Relaxed surfaces of Bi2Mg4O9 (Pbcn)

Miller indices refer to the conventional cell with roughly a = 9.2 Å, b = 5.3 Å, c = 14.4 Å. A slab's termination, or an adsorbate's site, needn't be the most stable one. Unless it was free, the lattice is the bulk crystal's, which may come from another functional.

A (213) slab (32 Bi, 64 Mg and 144 O atoms), relaxed in r2SCAN:
240
Lattice="13.9306 0 0 -1.8535 17.8158 0 0 0 27.2699" pbc="T T F"
O 11.612 16.968 7.3
O 8.699 13.031 7.576
O 8.117 16.089 7.784
Bi 2.352 17.744 8.137
O 5.604 12.997 8.215
Bi 7.227 14.222 8.2
O 5.544 15.699 8.169
Mg 9.992 16.627 8.279
O 8.416 1.104 8.367
O 11.1 3.954 8.361
O 2.431 15.718 8.478
Mg -0.895 17.16 8.538
Mg 9.888 2.42 8.66
Mg 4.041 14.513 8.726
O 12.432 10.358 8.817
Mg 9.08 11.604 8.838
O 11.116 0.609 8.874
Bi 13.017 4.506 8.914
O 2.72 13.033 8.928
Bi 11.964 13.507 9.042
Mg 6.947 2.265 9.089
O 5.629 3.727 9.134
O 8.404 3.744 9.127
O 9.469 6.727 9.059
O 9.309 9.693 9.109
O 5.78 0.622 9.239
Mg 5.938 11.268 9.22
Bi 6.677 17.095 9.218
O 2.394 3.317 9.281
Mg 1.171 14.364 9.261
O -0.609 15.385 9.306
O 2.498 0.317 9.398
O 6.725 6.616 9.423
O -0.073 12.641 9.485
O 6.268 9.293 9.571
Bi 8.113 8.121 9.678
O 10.509 15.289 9.725
O 13.462 2.729 9.766
Mg 9.977 4.959 9.791
Mg 5.078 7.593 9.819
Mg 0.044 10.63 9.945
O 10.627 12.076 9.929
Mg 1.265 1.89 9.986
O 7.587 11.944 10.049
O 8.664 17.689 10.02
O 13.736 0.021 10.052
O 7.4 14.972 10.131
Mg 7.031 4.833 10.197
O 3.798 5.997 10.195
Mg 11.029 10.101 10.157
Bi 4.011 3.758 10.333
Mg 2.144 7.178 10.25
Mg 12.162 1.434 10.386
O 0.606 5.912 10.448
O 0.574 8.64 10.369
O 3.439 8.689 10.353
O 10.48 2.691 10.568
O 11.901 5.468 10.629
O 4.722 11.363 10.673
O 4.259 14.397 10.792
Bi 3.097 12.495 10.852
Bi 13.04 7.288 11.004
O 7.236 2.234 11.14
O 11.395 8.414 11.071
Bi 12.1 16.01 11.078
O 5.735 16.989 11.063
Mg 5.942 0.49 11.215
O 1.543 11.204 11.174
O 1.557 14.091 11.242
Mg 9.103 15.121 11.185
O 12.219 13.892 11.286
O 8.713 4.805 11.538
Mg 4.958 9.641 11.535
O 2.682 16.947 11.515
Mg 2.911 0.198 11.607
O 4.328 2.019 11.593
O 12.693 11.098 11.642
Mg 0.029 12.824 11.629
Mg 6.024 14.932 11.61
O 8.408 8.101 11.669
O 5.566 4.625 11.751
Mg 2.035 9.35 11.826
O 5.447 7.691 11.905
O 1.569 1.719 11.956
Bi 9.096 2.629 12.05
Bi 7.926 11.614 12.033
Mg 10.998 12.396 11.974
O -0.231 16.581 12.145
O 2.889 4.376 12.201
O 9.791 10.655 12.158
O 9.206 13.393 12.182
O 12.251 1.213 12.319
Mg 1.118 5.311 12.414
Bi 4.179 6.139 12.409
O 2.266 7.123 12.377
Bi 2.985 15.192 12.423
O 10.468 16.148 12.381
Mg 10.073 8.526 12.616
O 6.592 10.218 12.717
O 6.546 13.217 12.654
Mg 6.037 2.883 12.755
Mg 11.954 5.015 12.793
O 7.769 15.801 12.759
O 9.375 0.823 12.897
O -0.62 6.654 12.93
O 3.581 9.898 12.911
Mg 9.149 17.611 12.939
O -0.248 3.898 13.005
O 3.336 13.033 12.95
Mg 7.034 8.239 13.079
O 6.336 0.724 13.227
Mg 3.029 2.605 13.198
Mg 6.109 17.274 13.172
Bi -0.019 1.746 13.296
O 10.482 3.743 13.32
O 10.525 6.585 13.283
O 0.662 9.273 13.267
O 4.882 15.429 13.343
Bi 8.919 5.32 13.633
Bi -0.868 10.503 13.637
O 0.241 12.45 13.614
O 7.81 3.373 13.656
O 3.169 0.394 13.927
O 7.39 6.55 14.002
O 11.457 9.238 13.987
O 11.5 12.08 13.95
Bi 8.07 14.077 13.974
O 1.715 15.099 14.042
Mg 5.023 13.218 14.071
Mg 0.089 16.365 14.098
Mg 1.018 7.584 14.191
O 4.715 2.79 14.32
O 8.672 9.169 14.34
O 8.299 11.925 14.265
Mg 10.979 16.028 14.331
O 4.471 5.925 14.359
O -1.324 15 14.373
O 0.282 0.022 14.511
Mg 10.028 10.808 14.477
Mg 2.014 12.94 14.515
O 1.506 2.606 14.616
O 1.459 5.605 14.553
Mg 11.909 7.297 14.653
Bi 5.066 0.631 14.847
O 5.786 8.7 14.892
Bi 3.872 9.684 14.861
Mg 6.933 10.512 14.856
O 9.66 17.491 14.889
O 9.731 14.61 14.951
O 12.776 2.43 15.088
O 12.191 5.168 15.112
O 5.162 11.447 15.069
O 6.429 17.058 15.125
Bi 0.126 4.209 15.237
Bi -1.045 13.194 15.22
Mg 10.984 3.427 15.296
O 6.483 14.104 15.314
Mg 6.016 6.473 15.444
O 2.605 8.132 15.364
O 2.486 11.198 15.519
Mg 8.022 2.999 15.641
O 9.289 4.725 15.628
O -0.357 7.722 15.601
Mg 2.027 0.891 15.66
Mg 3.094 6.182 15.735
O -0.662 11.018 15.732
O 3.723 13.804 15.677
Mg 5.14 15.625 15.662
O 3.516 16.691 15.754
O 6.495 1.732 16.028
O 9.763 1.931 15.984
Mg 12.879 0.702 16.085
O 6.509 4.619 16.096
O 0.815 13.589 16.13
Mg 2.109 15.333 16.055
O 10.587 7.409 16.199
O 0.463 16.65 16.207
Bi 8.029 17.629 16.192
Bi 8.942 8.535 16.265
Bi 4.954 3.328 16.418
O 3.793 1.426 16.478
O 3.329 4.46 16.597
O 10.081 10.355 16.641
O 11.502 13.132 16.702
O 7.445 9.911 16.822
O 4.612 7.134 16.917
O 7.477 7.183 16.901
Bi 4.041 12.065 16.937
Mg 9.82 14.389 16.884
Mg 5.907 8.645 17.02
O 0.651 0.851 17.139
Mg 10.953 5.722 17.113
O 4.254 9.826 17.075
Mg 1.021 10.99 17.073
O 0.464 3.879 17.221
O 8.246 15.802 17.218
O 11.464 15.95 17.25
O 11.355 3.747 17.341
Mg 8.008 5.193 17.325
Mg 6.786 13.933 17.284
O 11.473 0.534 17.545
Mg 2.974 8.23 17.451
Mg 12.005 10.864 17.479
O 8.52 13.094 17.504
Bi -0.061 7.702 17.592
O 1.784 6.53 17.699
O 8.125 3.182 17.785
O 1.326 9.207 17.847
O 5.553 15.506 17.872
O 8.66 0.438 17.964
Mg 6.88 1.459 18.008
Mg 2.113 4.555 18.05
O 5.657 12.506 17.989
O 2.272 15.201 18.031
O -0.352 12.079 18.143
O 2.422 12.096 18.135
Bi -0.479 16.544 18.052
Bi 10.018 2.316 18.228
O 12.673 6.13 18.161
O 12.513 9.096 18.211
Mg 1.105 13.558 18.181
O 5.331 2.79 18.342
Mg 12.902 4.219 18.432
Bi 8.965 11.317 18.356
O 10.866 15.214 18.396
Mg 4.011 1.31 18.544
O 9.55 5.465 18.453
Mg 12.094 13.403 18.61
Mg 7.092 16.478 18.732
O 5.62 0.105 18.792
O 10.882 11.869 18.909
O -0.364 14.719 18.903
Mg 10.136 17.012 18.991
O 2.507 0.124 19.101
Bi 0.824 1.601 19.069
O 2.448 2.826 19.055
Bi 3.846 15.895 19.133
O 12.011 17.55 19.486
O 13.283 2.792 19.694
O 8.516 16.671 19.97

A (114) slab (32 Bi, 64 Mg and 144 O atoms), relaxed in r2SCAN with the first 104 atoms held:
240
Lattice="10.4853 0 0 0.2117 23.3477 0 0 0 27.4749" pbc="T T F"
O 9.608 0.446 11.655
O 0.853 4.278 11.687
O 4.575 8.381 11.717
O 9.818 8.381 11.717
O 1.145 12.154 11.747
O 6.246 12.219 11.696
O 0.965 19.963 11.687
Mg 5.289 2.289 11.8
Mg 0.19 14.013 11.76
O 4.601 15.866 11.755
O 6.208 20.063 11.812
O 4.303 0.566 11.941
Mg 0.084 2.455 11.906
Mg 5.395 14.079 11.946
O 9.886 16.126 11.929
O 6.054 4.389 11.98
Mg 5.29 6.512 12.068
Bi 5.484 10.354 12.148
Bi 10.486 10.465 12.06
Mg 10.613 18.151 12.096
Bi 5.319 22.098 12.092
Bi 0.317 21.987 12.18
Bi 8.053 4.829 12.54
Bi 2.569 4.939 12.452
Mg 2.759 8.776 12.536
Bi 7.887 16.572 12.484
Bi 2.885 16.462 12.572
Mg 8.081 20.415 12.564
Mg 2.591 1.123 12.726
O 8.857 3.013 12.692
O 3.485 10.8 12.703
Mg 7.976 12.847 12.686
O 7.318 22.538 12.652
Mg 7.871 1.29 12.832
O 7.163 6.864 12.82
O 1.921 6.963 12.945
O 8.77 11.06 12.877
Mg 2.696 12.913 12.872
O 7.125 14.708 12.937
O 1.741 14.772 12.885
O 3.553 18.545 12.916
O 8.796 18.545 12.916
O 2.033 22.649 12.945
O 3.552 3.133 12.977
Mg 10.533 7.616 13.458
Mg 5.37 19.255 13.486
O 4.409 13.552 13.593
O 1.039 2.047 13.72
O 6.14 2.112 13.669
O 4.242 5.8 13.664
O 0.983 9.545 13.7
O 1.213 17.448 13.685
O 9.484 5.9 13.79
O 9.714 13.803 13.774
O 6.455 17.548 13.81
O 4.557 21.235 13.806
O 9.658 21.3 13.755
O 6.288 9.796 13.882
Mg 5.327 4.093 13.989
Mg 0.164 15.732 14.017
O 8.664 0.699 14.53
O 3.572 8.64 14.538
O 8.776 16.385 14.53
O 7.145 20.215 14.498
O 1.901 4.802 14.559
O 7.144 4.802 14.559
O 8.956 8.575 14.59
Mg 8.001 10.434 14.603
O 1.927 12.287 14.598
Mg 2.826 22.058 14.643
O 3.534 16.484 14.655
Mg 8.106 22.224 14.749
O 3.379 0.81 14.823
Mg 2.72 10.5 14.789
O 7.212 12.548 14.772
O 1.84 20.335 14.783
Mg 2.616 2.933 14.911
Bi 7.812 6.886 14.903
Mg 7.938 14.572 14.938
Bi 2.644 18.519 14.935
Bi 2.81 6.775 14.99
Bi 8.128 18.409 15.023
Bi 10.38 1.36 15.295
Bi 5.213 12.994 15.327
Bi 5.378 1.25 15.383
Mg 0.084 5.197 15.379
Bi 0.211 12.883 15.415
Mg 5.407 16.836 15.407
O 0.811 7.221 15.546
Mg 5.302 9.269 15.529
O 4.643 18.959 15.495
O 6.394 22.782 15.534
Mg 10.613 20.892 15.569
O 4.489 3.285 15.663
O 6.096 7.482 15.72
Mg 10.507 9.335 15.715
O 9.552 11.194 15.728
Mg 5.408 21.059 15.675
O 9.732 3.384 15.788
O 4.451 11.129 15.779
O 0.879 14.967 15.758
O 6.122 14.967 15.758
O 9.844 19.07 15.788
O 1.089 22.902 15.82
O 9.473 4.37 7.036
O 6.263 1.383 7.968
Mg 0.323 3.223 7.951
O 1.159 1.511 8.118
O 9.571 5.233 8.093
O 6.409 9.257 8.13
O 1.257 16.651 8.187
O 4.705 21.203 8.208
Bi 2.218 14.82 8.333
Mg 5.545 23.086 8.516
O 3.628 7.565 8.62
O 7.233 19.241 8.738
O 1.893 4.123 8.83
O 7.255 12.156 8.803
O 8.825 15.71 8.842
O 3.811 16.054 8.757
O 3.511 0.252 8.902
Mg 2.743 17.759 8.942
O 8.712 0.402 9.01
O 6.997 4.171 9.014
Mg 7.873 5.963 9.022
Bi 7.674 2.2 9.152
Mg 2.712 5.952 9.21
O 8.673 7.948 9.159
Mg 7.825 10.174 9.21
O 2.158 19.703 9.158
Bi 2.752 2.086 9.314
Mg 8.157 17.668 9.314
Mg 2.967 21.745 9.252
Bi 7.972 13.974 9.441
Bi 5.161 8.504 9.491
Bi 5.651 20.08 9.637
Bi 10.594 20.153 9.574
Mg 0.076 0.674 9.653
O 9.701 2.925 9.66
O 0.961 6.596 9.703
Bi 0.103 8.4 9.776
Mg 5.369 12.422 9.824
O 9.811 10.382 9.877
O 6.052 14.399 9.941
Mg 0.224 16.38 9.874
O 4.437 18.415 9.943
O 4.52 10.548 10.026
O 1.021 14.586 10.02
Mg 5.202 16.452 10.028
O 1.054 22.171 10.003
O 4.424 2.947 10.065
Mg 5.421 4.638 10.071
Mg 10.45 4.859 10.051
O 6.23 6.69 10.081
O 9.847 18.185 10.118
O 6.351 22.147 10.103
O 7.014 17.014 10.726
Mg 8.115 22.891 10.66
O 8.801 5.746 10.835
Mg 2.777 11.282 10.752
O 1.612 1.57 10.933
O 3.755 5.63 10.877
O 6.909 9.435 10.869
O 1.678 9.497 10.878
O 3.738 12.993 10.882
O 3.919 21.061 10.89
O 7.003 1.545 10.986
O 8.96 13.353 11.049
O 1.903 17.403 10.974
O 9.145 21.153 10.993
Mg 7.921 7.731 11.184
Mg 2.865 19.377 11.187
Mg 7.832 3.97 16.288
Mg 2.776 15.617 16.291
O 1.737 9.994 16.426
O 1.552 2.195 16.482
O 8.794 5.945 16.501
O 3.694 21.803 16.489
O 9.085 21.778 16.542
O 6.778 2.286 16.585
O 6.958 10.354 16.593
O 3.788 13.913 16.606
O 9.019 13.851 16.597
O 1.896 17.601 16.64
O 6.942 17.718 16.598
O 3.683 6.333 16.749
Mg 7.92 12.066 16.723
Mg 2.582 0.457 16.815
O 4.346 1.201 17.372
O 0.85 5.163 17.357
Mg 5.495 6.896 17.447
O 6.177 12.8 17.448
O 4.467 16.658 17.394
Mg 0.246 18.489 17.424
Mg 5.276 18.71 17.403
O 6.273 20.401 17.41
O 9.643 1.177 17.472
O 6.26 4.933 17.532
O 9.676 8.762 17.455
O 4.645 8.948 17.534
Mg 10.473 6.967 17.601
O 0.886 12.966 17.598
Mg 5.328 10.926 17.651
Bi 10.594 14.948 17.699
Bi 5.046 3.268 17.837
O 9.736 16.751 17.772
O 0.996 20.423 17.815
Mg 10.621 22.673 17.822
Bi 0.103 3.195 17.901
Bi 2.725 9.374 18.034
Bi 5.536 14.844 17.984
Mg 7.73 1.602 18.223
Mg 2.54 5.679 18.161
Bi 7.945 21.262 18.16
O 8.539 3.645 18.317
Mg 2.872 13.173 18.265
O 2.024 15.4 18.316
Mg 7.985 17.396 18.265
Bi 3.023 21.148 18.323
Mg 7.954 5.589 18.533
Mg 2.824 17.384 18.453
O 3.7 19.177 18.461
O 1.985 22.946 18.465
O 1.872 7.638 18.633
O 8.804 19.224 18.645
O 7.186 23.096 18.573
O 3.464 4.106 18.737
O 6.886 7.293 18.718
O 3.442 11.192 18.672
O 7.069 15.782 18.855
Mg 5.152 0.261 18.958
Bi 8.479 8.527 19.142
O 5.992 2.144 19.267
O 9.44 6.697 19.288
O 4.288 14.091 19.345
O 1.126 18.115 19.382
O 9.538 21.836 19.357
Mg 10.374 20.125 19.524
O 4.434 21.965 19.507
O 1.224 18.978 20.439

A (110) slab (24 Bi, 48 Mg and 108 O atoms), relaxed in r2SCAN:
180
Lattice="10.4853 0 0 0 14.5222 0 0 0 26.9944" pbc="T T F"
O 1.38 1.503 7.201
O 6.623 5.758 7.201
O 6.388 1.156 7.256
O 1.145 6.105 7.256
O 9.307 8.465 7.288
O 3.917 8.799 7.27
O 9.159 12.985 7.27
O 4.065 13.318 7.288
O 4.61 3.585 7.507
O 9.852 3.676 7.507
Mg 2.608 0.006 7.644
Mg 2.79 2.893 7.55
Mg 8.032 4.368 7.55
Mg 2.637 7.296 7.583
Mg 7.851 7.256 7.644
Mg 2.512 10.193 7.6
O 0.68 10.877 7.585
O 5.922 10.907 7.585
Mg 7.754 11.59 7.6
Mg 7.88 14.487 7.583
O 8.899 0.998 8.831
Bi 5.535 2.035 8.84
Bi 0.084 2.098 8.76
Bi 0.292 5.226 8.84
Bi 5.327 5.163 8.76
O 3.656 6.263 8.831
O 1.774 8.645 8.846
Bi 10.248 9.28 8.846
Bi 5.005 12.503 8.846
O 7.016 13.139 8.846
O 3.498 1.375 8.881
O 8.741 5.886 8.881
O 6.817 8.209 8.948
Bi 5.175 9.373 8.891
Bi 10.418 12.41 8.891
O 1.574 13.574 8.948
O 1.725 3.627 8.974
O 6.968 3.634 8.974
O 3.553 10.917 9.044
O 8.795 10.866 9.044
O 4.597 3.617 10.187
O 9.839 3.644 10.187
O 0.659 10.796 10.261
O 5.902 10.987 10.261
O 6.238 1.045 10.442
O 0.995 6.216 10.442
Mg 7.961 0.146 10.451
O 0.989 1.381 10.537
Mg 2.797 2.751 10.474
Mg 8.04 4.51 10.474
O 6.232 5.88 10.537
Mg 2.719 7.115 10.451
Mg 7.784 7.383 10.546
O 4.141 8.562 10.513
Mg 2.535 10.014 10.541
Mg 7.777 11.769 10.541
O 9.383 13.221 10.513
Mg 2.541 14.401 10.546
O 9.526 8.476 10.615
O 4.283 13.307 10.615
O 3.494 1.248 11.789
O 8.737 6.013 11.789
Mg 5.226 0.113 11.874
O 8.913 1.274 11.857
Mg 0.012 2.751 11.888
Mg 5.255 4.51 11.888
O 3.67 5.987 11.857
Mg 10.469 7.148 11.874
O 1.647 8.62 11.859
O 6.89 13.164 11.859
Mg 5.129 7.4 11.995
O 6.823 8.346 11.951
Mg 10.344 10.009 11.96
Mg 5.101 11.775 11.96
O 1.58 13.437 11.951
Mg 10.371 14.384 11.995
O 1.882 3.562 12.107
O 7.125 3.699 12.107
O 3.29 10.893 12.197
O 8.532 10.891 12.197
O 6.061 1.033 13.42
Bi 7.768 2.068 13.386
Bi 2.525 5.194 13.386
O 0.818 6.228 13.42
O 0.743 1.358 13.522
Bi 2.733 2.07 13.525
O 9.435 3.553 13.463
O 4.192 3.708 13.463
Bi 7.976 5.191 13.525
O 5.986 5.903 13.522
O 9.636 8.619 13.472
Bi 7.646 9.331 13.47
O 0.945 10.814 13.531
O 6.187 10.97 13.531
Bi 2.404 12.452 13.47
O 4.394 13.164 13.472
O 4.318 8.294 13.575
Bi 2.611 9.329 13.608
Bi 7.854 12.455 13.608
O 9.561 13.489 13.575
O 1.847 3.63 14.797
O 7.09 3.632 14.797
O 8.498 10.823 14.888
O 3.255 10.96 14.888
Mg 5.251 0.138 14.999
O 3.556 1.085 15.043
Mg 0.036 2.748 15.034
Mg 5.278 4.513 15.034
O 8.799 6.176 15.043
Mg 0.008 7.123 14.999
O 8.733 1.359 15.135
O 3.49 5.903 15.135
Mg 5.153 7.374 15.12
O 1.466 8.535 15.138
Mg 10.367 10.013 15.107
Mg 5.125 11.771 15.107
O 6.709 13.248 15.138
Mg 10.396 14.409 15.12
O 6.885 8.509 15.205
O 1.643 13.274 15.205
Mg 2.596 0.122 16.449
O 0.853 1.215 16.379
O 6.096 6.046 16.379
Mg 7.838 7.139 16.449
O 6.239 1.301 16.481
Mg 7.845 2.753 16.454
Mg 2.602 4.508 16.454
O 0.996 5.96 16.481
Mg 2.418 7.407 16.544
O 9.39 8.642 16.457
Mg 7.582 10.012 16.52
Mg 2.34 11.771 16.52
O 4.148 13.141 16.457
Mg 7.661 14.376 16.544
O 4.142 8.306 16.552
O 9.385 13.477 16.552
O 9.72 3.535 16.733
O 4.478 3.726 16.733
O 0.54 10.905 16.807
O 5.783 10.878 16.807
O 1.584 3.605 17.95
O 6.827 3.656 17.95
O 3.563 0.948 18.047
O 8.805 6.313 18.047
O 3.411 10.895 18.02
O 8.654 10.888 18.02
O 8.606 1.384 18.149
Bi 0.131 2.019 18.148
Bi 5.204 2.112 18.104
Bi 10.447 5.149 18.104
Bi 5.374 5.242 18.148
O 3.363 5.878 18.149
O 6.881 8.636 18.113
O 1.639 13.147 18.113
O 1.481 8.259 18.164
Bi 4.844 9.296 18.155
Bi 10.295 9.359 18.234
Bi 5.052 12.424 18.234
Bi 10.087 12.487 18.155
O 6.723 13.524 18.164
Mg 7.742 0.035 19.411
Mg 7.868 2.932 19.394
O 4.457 3.645 19.409
O 9.7 3.616 19.409
Mg 2.625 4.329 19.394
Mg 2.5 7.226 19.411
Mg 7.771 7.267 19.351
Mg 7.59 10.155 19.444
Mg 2.347 11.629 19.444
Mg 2.529 14.517 19.351
O 5.77 10.846 19.488
O 0.527 10.937 19.488
O 1.072 1.204 19.706
O 6.463 1.538 19.724
O 1.22 5.723 19.724
O 6.315 6.057 19.706
O 3.992 8.417 19.738
O 9.234 13.366 19.738
O 8.999 8.764 19.793
O 3.757 13.019 19.793

A (100) slab (16 Bi, 32 Mg and 72 O atoms), relaxed in r2SCAN:
120
Lattice="5.2953 0 0 0 14.5222 0 0 0 31.2334" pbc="T T F"
O 4.339 6.087 7.118
O 0.956 13.348 7.118
O 3.887 1.339 7.299
O 1.408 8.601 7.299
O 0.705 3.498 7.486
Mg 2.707 7.078 7.536
O 4.59 10.759 7.486
Mg 2.589 14.339 7.536
Mg 2.494 2.723 7.63
Mg 2.802 9.984 7.63
O 1.692 1.177 8.721
Bi 5.233 5.184 8.653
O 3.603 8.438 8.721
Bi 0.062 12.445 8.653
Bi 5.12 2.05 8.862
O 3.634 3.657 8.871
O 1.856 5.978 8.909
Bi 0.175 9.311 8.862
O 1.662 10.918 8.871
O 3.44 13.239 8.909
O 0.705 3.722 10.135
O 4.59 10.983 10.135
Mg 2.625 0.078 10.349
Mg 2.575 4.536 10.334
Mg 2.671 7.34 10.349
Mg 2.721 11.797 10.334
O 4.331 1.082 10.421
O 4.279 5.931 10.412
O 0.965 8.343 10.421
O 1.017 13.192 10.412
O 1.734 1.088 11.762
O 1.657 5.926 11.763
O 3.562 8.35 11.762
O 3.638 13.187 11.763
Mg 0.001 0.123 11.859
Mg 5.279 4.531 11.867
Mg 5.295 7.384 11.859
Mg 0.016 11.793 11.867
O 3.415 3.731 12.015
O 1.88 10.992 12.015
Bi 2.65 2.086 13.218
Bi 2.646 9.348 13.218
O 4.549 6.025 13.261
O 0.747 13.286 13.261
O 4.539 1.278 13.431
O 1.089 3.658 13.351
O 0.757 8.54 13.431
O 4.206 10.919 13.351
Bi 2.661 5.215 13.501
Bi 2.634 12.476 13.501
O 3.43 3.57 14.703
O 1.865 10.831 14.703
Mg 0.001 2.765 14.817
Mg 0.028 7.19 14.817
Mg 5.294 10.026 14.817
Mg 5.268 14.451 14.817
O 1.648 1.375 14.944
O 3.647 8.636 14.944
O 1.765 6.229 14.96
O 3.531 13.49 14.96
O 4.296 1.375 16.289
O 4.412 6.229 16.273
O 0.999 8.636 16.289
O 0.883 13.49 16.273
Mg 2.649 2.765 16.417
Mg 2.675 7.19 16.416
Mg 2.647 10.026 16.417
Mg 2.62 14.451 16.416
O 0.782 3.57 16.53
O 4.513 10.831 16.53
Bi 0.014 5.215 17.732
Bi 5.282 12.476 17.732
O 1.891 1.278 17.803
O 3.404 8.54 17.803
O 3.737 3.658 17.882
O 1.559 10.919 17.882
Bi 0.002 2.086 18.016
O 1.901 6.025 17.972
Bi 5.293 9.348 18.016
O 3.394 13.286 17.972
O 0.768 3.731 19.218
O 4.528 10.992 19.218
Mg 2.648 0.123 19.375
Mg 2.632 4.531 19.366
Mg 2.647 7.384 19.375
Mg 2.664 11.793 19.366
O 4.381 1.088 19.472
O 4.305 5.926 19.47
O 0.914 8.35 19.472
O 0.991 13.187 19.47
O 1.683 1.082 20.812
O 1.631 5.931 20.821
O 3.612 8.343 20.812
O 3.664 13.192 20.821
Mg 5.272 0.078 20.885
Mg 5.222 4.536 20.899
Mg 0.023 7.34 20.885
Mg 0.073 11.797 20.899
O 3.353 3.722 21.098
O 1.943 10.983 21.098
O 4.503 5.978 22.324
O 0.792 13.239 22.324
Bi 2.473 2.05 22.371
O 0.986 3.657 22.363
Bi 2.823 9.311 22.371
O 4.309 10.918 22.363
O 4.34 1.177 22.513
O 0.956 8.438 22.513
Bi 2.586 5.184 22.58
Bi 2.71 12.445 22.58
Mg 5.141 2.723 23.604
Mg 0.154 9.984 23.604
O 3.353 3.498 23.747
Mg 0.059 7.078 23.698
O 1.942 10.759 23.747
Mg 5.236 14.339 23.698
O 1.239 1.339 23.934
O 4.056 8.601 23.934
O 1.691 6.087 24.115
O 3.604 13.348 24.115
